Relaxed structures: R-3c PrAlO3(10-11) on R-3c Al2O3(01-12)

2 cells of PrAlO3(10-11) on 2 of Al2O3(01-12), with [1-210] along [01-1-1]; the film is strained by +3.6% and −4.1% in the plane and +0.4% along its normal. The learned potential PET-MAD placed the film on the substrate, for up to three pairs of terminations. DFT then relaxed up to 6 Å on each side of the interface, with the rest of the substrate held and the rest of the film rigid, and the same atoms of each slab alone.

The interface (58 Al, 114 O and 18 Pr atoms), relaxed in r2SCAN+rVV10:
190
Lattice="0 5.1145 0 -9.4981 0 0 0 0 51.2" pbc="T T F"
O -6.357 1.017 6.876
O -1.608 1.017 6.876
O -5.515 3.575 6.877
O -0.766 3.575 6.877
Al -4.884 0.123 7.284
Al -0.135 0.123 7.284
Al -6.988 2.68 7.285
Al -2.239 2.68 7.285
O -8.568 1.597 7.79
O -3.819 1.597 7.79
O -8.053 4.154 7.79
O -3.304 4.154 7.79
Al -7.141 0.474 8.565
Al -2.392 0.474 8.565
Al -9.48 3.032 8.566
Al -4.731 3.032 8.566
O -6.388 2.291 9.015
O -1.639 2.291 9.015
O -5.484 4.849 9.016
O -0.735 4.849 9.016
O -7.86 0.562 10.291
O -3.111 0.562 10.291
O -8.762 3.118 10.292
O -4.013 3.118 10.292
Al -7.122 2.348 10.677
Al -2.373 2.348 10.677
Al -4.75 4.905 10.678
Al -0.001 4.905 10.678
O -5.669 1.233 11.385
O -0.92 1.233 11.385
O -6.203 3.791 11.385
O -1.454 3.791 11.385
Al -7.124 0.119 12.093
Al -2.375 0.119 12.093
Al -4.749 2.676 12.093
Al 0 2.676 12.093
O -7.851 1.909 12.448
O -3.102 1.909 12.448
O -8.771 4.466 12.448
O -4.022 4.466 12.448
O -6.396 0.206 13.794
O -1.647 0.206 13.794
O -5.476 2.763 13.794
O -0.727 2.763 13.794
Al -7.124 1.996 14.149
Al -2.375 1.996 14.149
Al -4.749 4.553 14.149
Al 0 4.553 14.149
O -8.578 0.881 14.857
O -3.829 0.881 14.857
O -8.044 3.438 14.857
O -3.295 3.438 14.857
Al -4.749 2.323 15.565
Al 0 2.323 15.565
Al -7.124 4.881 15.565
Al -2.375 4.881 15.565
O -6.396 1.556 15.92
O -1.647 1.556 15.92
O -5.476 4.114 15.92
O -0.727 4.114 15.92
O -8.771 2.411 17.266
O -4.022 2.411 17.266
O -7.851 4.968 17.266
O -3.102 4.968 17.266
Al -7.124 1.643 17.621
Al -2.375 1.643 17.621
Al -4.749 4.201 17.621
Al 0 4.201 17.621
O -5.673 0.525 18.329
O -0.918 0.528 18.308
O -6.21 3.084 18.334
O -1.451 3.086 18.32
Al -9.488 1.957 19.026
Al -4.752 1.966 19.033
Al -2.387 4.524 19.016
Al -7.109 4.536 19.061
O -7.86 1.184 19.448
O -3.109 1.201 19.395
O -8.753 3.77 19.406
O -4.04 3.762 19.41
O -5.514 2.014 20.704
O -0.682 2.021 20.694
O -1.657 4.621 20.672
O -6.417 4.602 20.78
Al -2.325 1.265 21.09
Al -4.775 3.832 21.121
Al -9.479 3.898 21.069
Al -7.145 1.239 21.197
O -3.286 2.67 21.794
O -3.823 0.154 21.871
O -8.01 2.729 21.924
O -8.566 0.163 22.053
Al -4.824 1.631 22.387
Al -0.059 1.769 22.503
Al -2.423 4.162 22.463
O -0.79 3.413 22.636
Al -6.934 4.119 22.722
O -1.579 0.788 22.829
O -5.377 3.291 22.849
O -6.279 0.752 22.994
O -2.612 3.933 24.27
O -9.296 1.848 24.384
Pr -0.203 4.651 24.424
O -7.457 3.777 24.542
Al -7.995 2.267 25.492
Al -3.239 4.612 25.662
Pr -6.381 4.709 26.418
O -8.505 0.71 26.5
O -4.176 0.739 26.458
O -6.459 2.195 26.527
O -1.657 4.882 26.541
Pr -1.642 2.183 26.609
O -3.85 3.31 26.6
O -8.997 3.263 26.691
Al -4.837 2.129 27.539
Al -0.008 4.739 27.661
O -0.669 1.071 28.569
O -5.505 3.533 28.573
Pr -7.898 2.108 28.672
O -3.19 2.059 28.692
O -5.626 0.963 28.82
O -0.988 3.606 28.841
O -7.964 4.665 28.752
Pr -3.279 4.66 28.753
Al -1.59 2.104 29.805
Al -6.362 4.647 29.79
O -2.347 0.675 30.701
O -7.096 3.232 30.701
O -0.004 1.991 30.933
Pr -4.718 2.103 30.903
O -4.754 4.548 30.933
Pr -9.467 4.66 30.903
O -7.149 0.676 31.062
O -2.4 3.233 31.062
Al -7.88 2.107 31.989
Al -3.13 4.664 31.989
O -3.856 0.982 32.918
O -8.605 3.539 32.918
O -6.253 2.224 33.043
O -1.504 4.781 33.043
Pr -1.547 2.112 33.078
Pr -6.296 4.669 33.078
O -8.661 0.983 33.277
O -3.912 3.541 33.277
Al -4.7 2.107 34.173
Al -9.45 4.664 34.173
O -5.488 0.675 35.069
O -0.739 3.232 35.069
O -3.145 1.991 35.3
Pr -7.859 2.103 35.271
O -7.894 4.548 35.3
Pr -3.11 4.66 35.271
O -0.791 0.676 35.43
O -5.54 3.233 35.43
Al -1.522 2.107 36.356
Al -6.271 4.664 36.356
O -6.996 0.982 37.285
O -2.247 3.539 37.285
Pr -4.687 2.112 37.445
O -9.393 2.224 37.411
Pr -9.436 4.669 37.445
O -4.644 4.781 37.411
O -2.304 0.983 37.645
O -7.053 3.541 37.645
Al -7.811 2.123 38.574
Al -3.062 4.665 38.55
O -3.728 3.188 39.433
O -8.581 0.715 39.505
O -6.222 2.05 39.637
Pr -1.401 2.12 39.604
Pr -6.264 4.684 39.626
O -1.472 4.637 39.688
O -3.932 0.64 39.795
O -8.637 3.274 39.82
Al -4.615 2.093 40.684
Al -9.314 4.684 40.87
O -5.2 3.586 41.509
O -0.543 0.995 41.796
O -3.021 2.124 41.803
O -7.634 4.747 41.835
Pr -3.023 4.683 41.794
Pr -7.711 2.152 41.929
O -5.477 1.042 42.033
O -0.711 3.559 42.042
Al -1.443 2.158 42.749
Al -5.993 4.511 42.819
O -6.624 3.07 43.725
O -4.457 4.707 43.842
Pr -4.412 2.07 44.059
O -2.172 2.02 44.275

The strained slab of R-3c PrAlO3(10-11) alone (18 Al, 54 O and 18 Pr atoms), relaxed in r2SCAN+rVV10:
90
Lattice="0 5.1145 0 -9.4981 0 0 0 0 33.6" pbc="T T F"
O -2.493 4.723 6.713
Pr -0.24 4.73 6.944
O -0.24 2.065 7.174
O -7.552 3.674 7.277
Al -8.187 2.259 8.18
Al -3.229 4.593 8.228
O -8.68 0.597 8.948
O -3.913 3.167 8.945
Pr -6.475 4.615 9.097
O -4.172 0.606 9.204
O -6.548 2.018 9.19
Pr -1.643 2.092 9.207
O -1.658 4.665 9.195
O -8.982 3.167 9.5
Al -4.849 2.075 10.119
Al -0.061 4.674 10.302
O -5.515 3.518 11.14
O -0.713 1.034 11.178
O -3.203 2.113 11.293
O -7.942 4.713 11.336
Pr -7.902 2.071 11.363
Pr -3.276 4.637 11.367
O -5.597 0.961 11.507
O -0.962 3.598 11.559
Al -1.611 2.094 12.431
Al -6.354 4.639 12.415
O -2.367 0.657 13.33
O -7.116 3.214 13.33
Pr -4.738 2.085 13.532
Pr -9.487 4.642 13.532
O -0.024 1.973 13.561
O -4.773 4.53 13.561
O -7.169 0.658 13.691
O -2.42 3.215 13.691
Al -7.899 2.089 14.618
Al -3.15 4.646 14.618
O -3.875 0.964 15.546
O -8.624 3.521 15.546
Pr -1.566 2.094 15.706
O -6.272 2.206 15.671
Pr -6.315 4.651 15.706
O -1.523 4.763 15.671
O -8.681 0.966 15.906
O -3.932 3.523 15.906
Al -4.72 2.089 16.801
Al -9.469 4.646 16.801
O -5.507 0.657 17.698
O -0.758 3.214 17.698
O -3.164 1.973 17.929
Pr -7.878 2.085 17.9
O -7.913 4.53 17.929
Pr -3.129 4.642 17.9
O -0.811 0.658 18.059
O -5.56 3.215 18.059
Al -1.541 2.089 18.985
Al -6.29 4.646 18.985
O -7.015 0.964 19.914
O -2.266 3.521 19.914
O -9.412 2.206 20.039
O -4.663 4.763 20.039
Pr -4.706 2.094 20.074
Pr -9.455 4.651 20.074
O -2.323 0.966 20.273
O -7.072 3.523 20.273
Al -7.831 2.105 21.202
Al -3.081 4.647 21.179
O -8.601 0.697 22.133
O -3.747 3.17 22.062
Pr -1.421 2.102 22.233
O -6.242 2.033 22.265
O -1.492 4.619 22.316
Pr -6.283 4.667 22.254
O -3.951 0.622 22.424
O -8.656 3.256 22.449
Al -4.635 2.075 23.313
Al -9.333 4.666 23.499
O -5.22 3.568 24.137
O -0.563 0.977 24.424
O -3.041 2.106 24.432
Pr -3.043 4.665 24.423
O -7.653 4.73 24.463
Pr -7.731 2.135 24.558
O -5.496 1.024 24.661
O -0.731 3.542 24.67
Al -1.463 2.14 25.378
Al -6.012 4.493 25.447
O -6.644 3.052 26.354
O -4.476 4.69 26.47
Pr -4.431 2.052 26.688
O -2.191 2.002 26.904
